Relaxed point defects in CsAcTe2 (R-3m)

Each is one defect in a periodic cell, named by the atoms that it adds and removes. Nearby atoms may have rearranged, and its site needn't be the most stable one. Unless it was free, the lattice is the bulk crystal's, which may come from another functional.

Ac in place of one Cs atom (Ac13Cs11Te24, charge +2), relaxed in r2SCAN+rVV10:
48
Lattice="9.7364 0 0 4.8682 8.432 0 0 0 26.6445" pbc="T T T"
Cs 4.865 0.004 -0.001
Te 2.236 1.296 2.277
Te 7.488 1.295 2.275
Te 4.86 5.848 2.272
Te 9.724 5.629 2.537
Ac 4.867 2.821 4.145
Ac 9.735 2.828 4.338
Ac 7.301 7.031 4.341
Ac 12.17 7.032 4.337
Te 4.868 0.123 5.993
Te 2.534 4.166 5.999
Te 7.2 4.165 6.011
Te 9.736 0.017 6.131
Cs 9.741 5.628 8.848
Cs 2.456 1.423 8.861
Cs 7.288 1.419 8.864
Cs 4.869 5.61 8.865
Te 4.867 2.81 11.491
Te 9.733 2.811 11.48
Te 7.3 7.027 11.48
Te 12.167 7.027 11.481
Ac 0.001 0.002 13.32
Ac 4.869 0.002 13.32
Ac 2.435 4.217 13.318
Ac 7.302 4.218 13.319
Te 9.739 5.624 15.146
Te 2.438 1.41 15.157
Te 7.306 1.41 15.159
Te 4.871 5.625 15.159
Cs 4.864 2.807 17.79
Cs 9.736 2.826 17.773
Cs 7.316 7.018 17.774
Cs 12.149 7.014 17.777
Te 9.733 0.002 20.502
Te 7.403 4.279 20.627
Te 12.067 4.276 20.641
Te 9.73 8.319 20.646
Ac 2.429 1.41 22.303
Ac 7.299 1.412 22.296
Ac 4.868 5.622 22.295
Ac 9.736 5.623 22.496
Te 4.874 2.824 24.096
Te 9.738 2.598 24.367
Te 7.111 7.147 24.365
Te 12.363 7.146 24.361
Ac 9.733 0.006 26.64
Cs 7.302 4.222 26.641
Cs 12.166 4.221 26.64

One Cs vacancy (Ac12Cs11Te24, charge -1), relaxed in r2SCAN+rVV10:
47
Lattice="9.7364 0 0 4.8682 8.432 0 0 0 26.6445" pbc="T T T"
Te 9.735 5.627 2.63
Te 2.449 1.418 2.659
Te 7.283 1.416 2.662
Te 4.867 5.606 2.659
Ac 9.737 2.803 4.406
Ac 7.289 7.039 4.408
Ac 12.183 7.037 4.411
Ac 4.869 2.818 4.456
Te 9.741 0.011 6.272
Te 7.331 4.24 6.288
Te 12.153 4.235 6.291
Te 9.742 8.416 6.287
Cs 2.43 1.406 8.858
Cs 7.303 1.41 8.856
Cs 4.869 5.623 8.855
Cs 9.736 5.623 8.873
Te 4.866 2.81 11.497
Te 9.734 2.809 11.501
Te 7.299 7.025 11.5
Te 12.17 7.027 11.5
Ac 0.001 0.001 13.318
Ac 4.869 0.001 13.318
Ac 2.435 4.217 13.318
Ac 7.303 4.217 13.318
Te 2.437 1.408 15.136
Te 7.307 1.408 15.135
Te 4.872 5.625 15.135
Te 9.74 5.624 15.139
Cs 4.871 2.813 17.767
Cs 9.739 2.813 17.784
Cs 7.303 7.029 17.783
Cs 12.177 7.031 17.782
Te 4.865 0.024 20.343
Te 2.454 4.202 20.343
Te 7.278 4.203 20.347
Te 14.601 8.431 20.357
Ac 2.422 1.4 22.223
Ac 7.317 1.401 22.228
Ac 4.867 5.641 22.228
Ac 9.739 5.624 22.181
Te 4.87 2.814 24.004
Te 9.74 2.835 23.979
Te 7.323 7.021 23.979
Te 12.157 7.022 23.983
Cs 4.867 0.005 26.635
Cs 7.303 4.22 26.636
Cs 12.172 4.224 26.635

One Ac vacancy (Ac11Cs12Te24, charge -3), relaxed in r2SCAN+rVV10:
47
Lattice="9.7364 0 0 4.8682 8.432 0 0 0 26.6445" pbc="T T T"
Cs 0.001 0.001 -0.002
Cs 4.868 0 -0.001
Cs 2.435 4.217 -0.001
Cs 7.303 4.217 -0.002
Te 2.421 1.395 2.579
Te 7.304 1.395 2.58
Te 4.864 5.624 2.581
Te 9.732 5.617 2.581
Ac 4.869 2.811 4.451
Ac 9.737 2.818 4.458
Ac 7.308 7.024 4.459
Ac 12.168 7.025 4.458
Te 0.004 0.003 6.191
Te 4.873 0.013 6.195
Te 2.446 4.214 6.196
Te 7.295 4.212 6.198
Cs 9.752 5.634 9.023
Cs 7.406 1.35 9.174
Cs 2.374 1.373 9.16
Cs 4.872 5.744 9.178
Te 4.874 2.806 11.414
Te 9.739 2.919 11.453
Te 7.399 6.971 11.456
Te 12.074 6.964 11.458
Ac 2.437 4.213 13.316
Ac 7.304 4.214 13.318
Ac 9.741 8.425 13.316
Te 2.54 1.46 15.174
Te 7.205 1.457 15.178
Te 4.868 5.506 15.181
Te 9.738 5.617 15.221
Cs 9.727 2.684 17.461
Cs 7.204 7.07 17.463
Cs 12.233 7.056 17.473
Cs 4.856 2.794 17.615
Te 7.31 4.219 20.441
Te 12.159 4.217 20.444
Te 9.733 8.42 20.446
Te 14.601 8.429 20.449
Ac 2.438 1.407 22.183
Ac 7.298 1.409 22.182
Ac 4.869 5.614 22.181
Ac 9.737 5.621 22.188
Te 4.874 2.815 24.06
Te 9.743 2.81 24.06
Te 7.303 7.035 24.059
Te 12.185 7.037 24.061

Cs in place of one Ac atom (Ac11Cs13Te24, charge -2), relaxed in r2SCAN+rVV10:
48
Lattice="9.7364 0 0 4.8682 8.432 0 0 0 26.6445" pbc="T T T"
Cs 0.001 0 -0.001
Cs 4.869 0 -0.002
Cs 2.435 4.215 -0.002
Cs 7.303 4.215 -0.001
Te 2.421 1.396 2.583
Te 7.31 1.396 2.582
Te 4.867 5.627 2.582
Te 9.735 5.619 2.592
Ac 4.873 2.811 4.422
Ac 9.739 2.812 4.447
Ac 7.305 7.027 4.446
Ac 12.175 7.028 4.444
Te 0.005 0.002 6.214
Te 4.875 0.022 6.192
Te 2.46 4.209 6.192
Te 7.291 4.209 6.198
Cs 9.753 5.627 8.847
Cs 2.423 1.392 9.052
Cs 7.358 1.382 9.068
Cs 4.882 5.677 9.073
Te 9.741 3.023 11.368
Te 7.496 6.911 11.372
Te 11.991 6.912 11.375
Te 4.878 2.801 11.451
Ac 2.441 4.208 13.317
Ac 7.308 4.209 13.322
Cs 4.866 8.418 13.32
Ac 9.744 8.422 13.32
Te 9.745 5.61 15.191
Te 2.626 1.505 15.261
Te 7.119 1.507 15.271
Te 4.873 5.397 15.271
Cs 9.733 2.743 17.567
Cs 7.257 7.036 17.571
Cs 12.192 7.027 17.587
Cs 4.858 2.794 17.792
Te 7.316 4.22 20.442
Te 12.152 4.219 20.447
Te 4.867 8.427 20.43
Te 9.732 8.407 20.45
Ac 2.433 1.403 22.198
Ac 7.301 1.404 22.194
Ac 4.869 5.617 22.194
Ac 9.736 5.617 22.217
Te 4.872 2.812 24.05
Te 9.74 2.803 24.059
Te 7.299 7.033 24.058
Te 12.186 7.035 24.056
